Relaxed crystal structures

Fe2AuAs (P4/mmm), relaxed in r2SCAN+rVV10:
{"group": "P4/mmm", "cell": {"a": 5.583, "c": 7.507}, "sites": [["Fe", "8r", 0.2584, 0.2584, 0.2482], ["Au", "1a", 0, 0, 0], ["Au", "1b", 0, 0, 0.5], ["Au", "2e", 0, 0.5, 0.5], ["As", "1c", 0.5, 0.5, 0], ["As", "1d", 0.5, 0.5, 0.5], ["As", "2f", 0, 0.5, 0]]}

Fe2AuAs (P21/m), relaxed in r2SCAN+rVV10:
{"group": "P2_1/m", "cell": {"a": 3.992, "b": 3.529, "c": 8.552, "beta": 99.37}, "sites": [["Fe", "2e", 0.1011, 0.25, 0.2842], ["Fe", "2e", 0.7477, 0.25, 0.5068], ["Au", "2e", 0.7407, 0.25, 0.9618], ["As", "2e", 0.3451, 0.25, 0.6965]]}

Fe2As (Pmmn), relaxed in r2SCAN+rVV10:
{"group": "Pmmn", "origin": 2, "cell": {"a": 3.346, "b": 3.938, "c": 6.176}, "sites": [["Fe", "2a", 0.25, 0.25, 0.184], ["Fe", "2b", 0.25, 0.75, 0.514], ["As", "2a", 0.25, 0.25, 0.7851]]}

Fe2AuAs (Cm), relaxed in r2SCAN+rVV10:
{"group": "Cm", "cell": {"a": 68.087, "b": 2.876, "c": 5.952, "beta": 90.71}, "sites": [["Fe", "2a", 0, 0, 0], ["Fe", "2a", 0.5391, 0, 0.5057], ["Fe", "2a", 0.0773, 0, 0.0108], ["Fe", "2a", 0.6167, 0, 0.5171], ["As", "2a", 0.4744, 0, 0.1236], ["As", "2a", 0.9862, 0, 0.6295], ["As", "2a", 0.0144, 0, 0.3703], ["As", "2a", 0.5252, 0, 0.8656], ["As", "2a", 0.5527, 0, 0.1455], ["As", "2a", 0.0636, 0, 0.6463], ["As", "2a", 0.0913, 0, 0.3767], ["As", "2a", 0.6014, 0, 0.8758], ["As", "2a", 0.6293, 0, 0.1474], ["As", "2a", 0.1431, 0, 0.6484], ["Fe", "2a", 0.6611, 0, 0.3812], ["Fe", "2a", 0.6606, 0, 0.9409], ["Fe", "2a", 0.1822, 0, 0.1624], ["Fe", "2a", 0.181, 0, 0.6621], ["Fe", "2a", 0.7019, 0, 0.419], ["Fe", "2a", 0.7019, 0, 0.9095], ["Fe", "2a", 0.2223, 0, 0.1671], ["Fe", "2a", 0.2223, 0, 0.6677], ["Fe", "2a", 0.7426, 0, 0.4201], ["Fe", "2a", 0.7426, 0, 0.92], ["Fe", "2a", 0.263, 0, 0.1724], ["Fe", "2a", 0.263, 0, 0.673], ["Fe", "2a", 0.7835, 0, 0.4254], ["Fe", "2a", 0.7835, 0, 0.9253], ["Fe", "2a", 0.3033, 0, 0.1785], ["Fe", "2a", 0.3033, 0, 0.6763], ["Au", "2a", 0.8284, 0, 0.4311], ["Au", "2a", 0.8282, 0, 0.9306], ["Au", "2a", 0.3583, 0, 0.1818], ["Au", "2a", 0.3585, 0, 0.6881], ["Au", "2a", 0.8876, 0, 0.4365], ["Au", "2a", 0.8887, 0, 0.9412], ["Au", "2a", 0.4183, 0, 0.203], ["Au", "2a", 0.4173, 0, 0.6801], ["Au", "2a", 0.9501, 0, 0.4527], ["Au", "2a", 0.9458, 0, 0.9237]]}

Fe2AuAs (Pnma), relaxed in r2SCAN+rVV10:
{"group": "Pnma", "cell": {"a": 20.909, "b": 3.097, "c": 10.931}, "sites": [["Fe", "4c", 0.0354, 0.25, 0.0646], ["Fe", "4c", 0.1708, 0.25, 0.072], ["Fe", "4c", 0.2606, 0.25, 0.4388], ["Fe", "4c", 0.2613, 0.25, 0.7047], ["Fe", "4c", 0.3995, 0.25, 0.4458], ["Fe", "4c", 0.4014, 0.25, 0.6941], ["Au", "4c", 0.0343, 0.25, 0.788], ["Au", "4c", 0.0463, 0.25, 0.3756], ["Au", "4c", 0.4192, 0.25, 0.0828], ["As", "4c", 0.1678, 0.25, 0.311], ["As", "4c", 0.1682, 0.25, 0.8312], ["As", "4c", 0.2973, 0.25, 0.072]]}
